Relaxed structures: C2/m TiO(201) on P6/mmm ZrB2(0001)

3 cells of TiO(201) on 12 of ZrB2(0001), with [1-1-2] along [5-4-10]; the film is strained by +3.7% and −4.3% in the plane and +0.7% along its normal. The learned potential PET-MAD placed the film on the substrate, for up to three pairs of terminations. DFT then relaxed up to 6 Å on each side of the interface, with the rest of the substrate held and the rest of the film rigid, and the same atoms of each slab alone.

The interface (96 B, 60 O, 60 Ti and 48 Zr atoms), relaxed in r2SCAN+rVV10:
264
Lattice="-1.5823 8.2218 0 -12.6583 0 0 0 0 40.32" pbc="T T F"
Zr -9.497 0 7.088
Zr -6.332 0 7.088
Zr -3.167 0 7.088
Zr -0.003 0 7.088
Zr -11.079 2.741 7.088
Zr -7.914 2.741 7.088
Zr -4.75 2.741 7.088
Zr -1.585 2.741 7.088
Zr -12.661 5.482 7.088
Zr -9.497 5.482 7.088
Zr -6.332 5.482 7.088
Zr -3.167 5.482 7.088
B -11.077 0.912 8.793
B -7.913 0.912 8.793
B -4.748 0.912 8.793
B -1.584 0.912 8.793
B -12.66 1.824 8.793
B -9.496 1.824 8.793
B -6.331 1.824 8.793
B -3.167 1.824 8.793
B -12.66 3.652 8.793
B -9.495 3.652 8.793
B -6.331 3.652 8.793
B -3.166 3.652 8.793
B -11.078 4.565 8.793
B -7.913 4.565 8.793
B -4.749 4.565 8.793
B -1.584 4.565 8.793
B -11.077 6.393 8.793
B -7.913 6.393 8.793
B -4.748 6.393 8.793
B -1.584 6.393 8.793
B -12.66 7.305 8.793
B -9.496 7.305 8.793
B -6.331 7.305 8.793
B -3.167 7.305 8.793
Zr -11.078 2.74 10.602
Zr -7.913 2.74 10.602
Zr -4.748 2.74 10.602
Zr -1.584 2.74 10.602
Zr -12.66 5.48 10.602
Zr -9.495 5.48 10.602
Zr -6.331 5.48 10.602
Zr -3.166 5.48 10.602
Zr -11.078 8.221 10.602
Zr -7.913 8.221 10.602
Zr -4.748 8.221 10.602
Zr -1.584 8.221 10.602
B -11.076 0.913 12.358
B -7.911 0.913 12.358
B -4.747 0.913 12.358
B -1.582 0.913 12.358
B -12.658 1.827 12.358
B -9.494 1.827 12.358
B -6.329 1.827 12.358
B -3.165 1.827 12.358
B -12.658 3.654 12.358
B -9.494 3.654 12.358
B -6.329 3.654 12.358
B -3.165 3.654 12.358
B -11.076 4.568 12.358
B -7.911 4.568 12.358
B -4.747 4.568 12.358
B -1.582 4.568 12.358
B -11.076 6.395 12.358
B -7.911 6.395 12.358
B -4.747 6.395 12.358
B -1.582 6.395 12.358
B -12.658 7.308 12.358
B -9.494 7.308 12.358
B -6.329 7.308 12.358
B -3.165 7.308 12.358
Zr -9.494 0 14.131
Zr -6.329 0 14.131
Zr -3.165 0 14.131
Zr 0 0 14.131
Zr -11.076 2.741 14.131
Zr -7.911 2.741 14.131
Zr -4.747 2.741 14.131
Zr -1.582 2.741 14.131
Zr -12.658 5.481 14.131
Zr -9.494 5.481 14.131
Zr -6.329 5.481 14.131
Zr -3.165 5.481 14.131
B -11.076 0.913 15.901
B -7.918 0.912 15.897
B -4.749 0.917 15.894
B -1.577 0.912 15.897
B -12.653 1.824 15.9
B -9.497 1.824 15.906
B -6.332 1.828 15.888
B -3.162 1.829 15.891
B -12.656 3.655 15.902
B -9.497 3.655 15.894
B -6.333 3.656 15.895
B -3.162 3.658 15.896
B -11.077 4.569 15.914
B -7.916 4.567 15.901
B -4.745 4.569 15.898
B -1.578 4.568 15.901
B -11.081 6.392 15.906
B -7.913 6.391 15.899
B -4.746 6.395 15.9
B -1.581 6.39 15.908
B -12.657 7.305 15.911
B -9.501 7.304 15.899
B -6.328 7.303 15.884
B -3.16 7.303 15.892
Zr -6.341 0.003 17.636
Zr -1.58 2.749 17.642
Zr -4.741 8.217 17.643
Zr -11.076 2.74 17.679
Zr -7.919 2.748 17.663
Zr -4.744 2.748 17.654
Zr -12.659 5.478 17.714
Zr -9.501 5.498 17.676
Zr -6.329 5.464 17.665
Zr -3.165 5.472 17.672
Zr -14.231 8.211 17.679
Zr -11.081 8.204 17.681
B -6.337 7.304 19.316
B -7.912 0.898 19.404
B -4.759 0.919 19.397
B -1.572 0.933 19.398
B -12.661 1.822 19.408
B -6.329 1.824 19.378
B -3.163 1.843 19.383
B -3.152 3.639 19.404
B -9.488 3.688 19.419
B -7.908 6.4 19.424
B -3.17 7.311 19.418
B -11.072 0.9 19.465
B -9.485 1.815 19.479
B -12.649 3.634 19.498
B -6.346 3.65 19.496
B -4.73 4.543 19.475
B -1.604 4.548 19.47
B -11.076 4.573 19.483
B -7.905 4.572 19.466
B -11.085 6.378 19.482
B -4.745 6.393 19.458
B -1.604 6.383 19.543
B -9.482 7.303 19.455
B -12.654 7.285 19.57
Ti -3.175 0.086 20.866
Ti -6.307 0.001 20.961
Ti -0.08 0.088 20.978
Ti -11.015 2.664 20.956
Ti -7.967 2.689 20.958
Ti -12.785 5.282 21.168
Ti -5.688 5.252 21.412
Ti -3.199 3.58 21.618
O -6.135 7.399 21.973
O -7.074 1.43 22.075
O -3.304 1.724 22.094
O -12.086 1.571 22.195
O -3.752 5.384 22.179
O -9.455 3.199 22.315
O -5.161 3.531 22.313
O -3.376 7.984 22.301
O -1.381 3.992 22.356
O -8.898 7.15 22.357
O -11.272 5.393 22.486
O -7.32 5.073 22.646
Ti -9.244 5.214 22.833
Ti -2.905 6.539 23.313
Ti -7.15 6.834 23.509
Ti -11.284 6.976 23.513
Ti -7.424 0.517 23.748
Ti -3.096 0.717 23.675
Ti -11.689 0.625 23.786
O -9.558 0.712 23.875
Ti -0.604 3.072 23.928
O -5.335 0.738 24.058
Ti -5.379 2.872 24.053
O -1.135 1.2 24.23
Ti -9.404 2.694 24.283
O -7.347 2.538 24.427
O -11.454 2.671 24.433
O -3.442 2.526 24.52
O -9.324 4.573 24.802
O -5.136 4.574 24.909
O -13.471 4.667 24.899
Ti -13.418 6.522 25.427
O -11.314 6.541 25.448
Ti -9.186 6.474 25.364
Ti -4.881 6.452 25.404
O -2.831 6.479 25.4
O -7.032 6.524 25.465
O -7.465 0.247 25.843
O -3.244 0.231 25.809
O -11.675 0.306 25.845
Ti -5.345 0.334 26.049
Ti -1.129 0.323 26.004
Ti -9.556 0.36 26.025
Ti -11.527 2.204 26.448
Ti -7.356 2.183 26.427
Ti -3.165 2.178 26.395
Ti -9.353 3.994 26.773
Ti -5.164 3.979 26.799
Ti -0.922 3.971 26.759
O -11.455 4.122 27.014
O -7.235 4.122 27.014
O -3.016 4.122 27.014
O -13.45 6.016 27.395
O -9.23 6.016 27.395
O -5.011 6.016 27.395
Ti -11.333 6.078 27.5
Ti -7.114 6.078 27.5
Ti -2.894 6.078 27.5
O -11.211 7.987 27.956
O -6.992 7.987 27.956
O -2.772 7.987 27.956
Ti -9.485 1.694 28.394
Ti -5.266 1.694 28.394
Ti -1.047 1.694 28.394
O -11.589 1.755 28.465
O -7.37 1.755 28.465
O -3.15 1.755 28.465
O -9.346 3.647 28.903
O -5.127 3.647 28.903
O -0.908 3.647 28.903
Ti -11.446 3.747 29.081
Ti -7.226 3.747 29.081
Ti -3.007 3.747 29.081
Ti -13.463 5.549 29.491
Ti -9.244 5.549 29.491
Ti -5.024 5.549 29.491
Ti -11.257 7.389 29.948
Ti -7.037 7.389 29.948
Ti -2.818 7.389 29.948
O -13.363 7.505 29.906
O -9.144 7.505 29.906
O -4.924 7.505 29.906
O -9.556 1.227 30.376
O -5.337 1.227 30.376
O -1.117 1.227 30.376
Ti -11.667 1.24 30.494
Ti -7.448 1.24 30.494
Ti -3.228 1.24 30.494
O -11.52 3.175 31.041
O -7.301 3.175 31.041
O -3.081 3.175 31.041
Ti -11.312 5.126 31.453
Ti -7.092 5.126 31.453
Ti -2.873 5.126 31.453
O -13.44 5.151 31.553
O -9.22 5.151 31.553
O -5.001 5.151 31.553
Ti -13.338 7.146 31.925
Ti -9.119 7.146 31.925
Ti -4.899 7.146 31.925
O -11.241 6.998 32.19
O -7.022 6.998 32.19
O -2.802 6.998 32.19
Ti -9.581 0.771 32.295
Ti -5.361 0.771 32.295
Ti -1.142 0.771 32.295
Ti -11.668 2.419 32.852
Ti -7.449 2.419 32.852
Ti -3.23 2.419 32.852
O -9.524 2.373 33.281
O -5.304 2.373 33.281
O -1.085 2.373 33.281

The strained slab of C2/m TiO(201) alone (60 O and 60 Ti atoms), relaxed in r2SCAN+rVV10:
120
Lattice="-1.5823 8.2218 0 -12.6583 0 0 0 0 25.6" pbc="T T F"
O -6.814 7.322 6.789
O -2.991 7.32 6.792
Ti -13.823 7.598 6.839
Ti -8.656 7.638 6.865
Ti -4.91 7.637 6.964
O -9.978 6.366 7.099
O -11.675 1.101 7.3
O -7.403 1.178 7.329
O -3.198 1.204 7.412
O -9.428 3.112 7.903
O -5.214 3.065 7.927
O -0.978 3.126 7.922
Ti -11.561 2.917 8.019
Ti -7.323 2.968 8.041
Ti -3.111 3.002 8.069
O -7.2 4.916 8.272
O -3.01 4.932 8.304
O -11.493 4.82 8.418
Ti -9.299 5.084 8.392
Ti -13.508 5.084 8.463
Ti -5.068 4.966 8.555
Ti -2.901 6.838 8.842
Ti -11.256 6.75 8.863
Ti -7.002 6.819 8.851
Ti -11.713 0.369 9.2
Ti -7.466 0.455 9.251
Ti -3.268 0.465 9.29
O -9.573 0.503 9.419
O -5.36 0.54 9.495
O -1.159 0.559 9.499
O -11.59 2.411 9.894
Ti -9.479 2.498 9.878
O -7.359 2.479 9.923
Ti -5.257 2.506 9.923
O -3.14 2.498 9.941
Ti -1.038 2.536 9.924
O -9.324 4.412 10.344
O -5.121 4.43 10.425
O -0.915 4.438 10.381
Ti -9.177 6.327 10.843
Ti -13.435 6.354 10.867
O -11.303 6.394 10.92
O -7.087 6.387 10.943
Ti -4.969 6.371 10.894
O -2.881 6.397 10.949
O -11.713 0.082 11.332
O -7.499 0.07 11.344
O -3.278 0.092 11.38
Ti -9.593 0.162 11.554
Ti -5.384 0.162 11.578
Ti -1.149 0.17 11.575
Ti -11.59 2.021 11.918
Ti -7.379 2.02 11.923
Ti -3.156 2.028 11.941
Ti -9.395 3.857 12.294
Ti -5.178 3.861 12.332
Ti -0.951 3.857 12.315
O -11.49 3.971 12.526
O -7.27 3.971 12.526
O -3.051 3.971 12.526
O -13.485 5.864 12.907
O -9.265 5.864 12.907
O -5.046 5.864 12.907
Ti -11.368 5.926 13.012
Ti -7.149 5.926 13.012
Ti -2.929 5.926 13.012
O -11.246 7.835 13.468
O -7.027 7.835 13.468
O -2.807 7.835 13.468
Ti -9.521 1.542 13.906
Ti -5.301 1.542 13.906
Ti -1.082 1.542 13.906
O -11.624 1.603 13.976
O -7.405 1.603 13.976
O -3.186 1.603 13.976
O -9.381 3.496 14.415
O -5.162 3.496 14.415
O -0.943 3.496 14.415
Ti -11.481 3.596 14.593
Ti -7.262 3.596 14.593
Ti -3.042 3.596 14.593
Ti -13.498 5.398 15.003
Ti -9.279 5.398 15.003
Ti -5.059 5.398 15.003
O -13.398 7.354 15.418
O -9.179 7.354 15.418
O -4.959 7.354 15.418
Ti -11.292 7.238 15.46
Ti -7.072 7.238 15.46
Ti -2.853 7.238 15.46
O -9.591 1.075 15.888
O -5.372 1.075 15.888
O -1.152 1.075 15.888
Ti -11.702 1.089 16.006
Ti -7.483 1.089 16.006
Ti -3.263 1.089 16.006
O -11.555 3.024 16.553
O -7.336 3.024 16.553
O -3.116 3.024 16.553
Ti -11.347 4.974 16.965
Ti -7.127 4.974 16.965
Ti -2.908 4.974 16.965
O -13.475 5 17.065
O -9.255 5 17.065
O -5.036 5 17.065
Ti -13.373 6.995 17.437
Ti -9.154 6.995 17.437
Ti -4.935 6.995 17.437
O -11.276 6.846 17.702
O -7.057 6.846 17.702
O -2.837 6.846 17.702
Ti -9.616 0.62 17.807
Ti -5.396 0.62 17.807
Ti -1.177 0.62 17.807
Ti -11.703 2.268 18.363
Ti -7.484 2.268 18.363
Ti -3.265 2.268 18.363
O -9.559 2.222 18.792
O -5.339 2.222 18.792
O -1.12 2.222 18.792
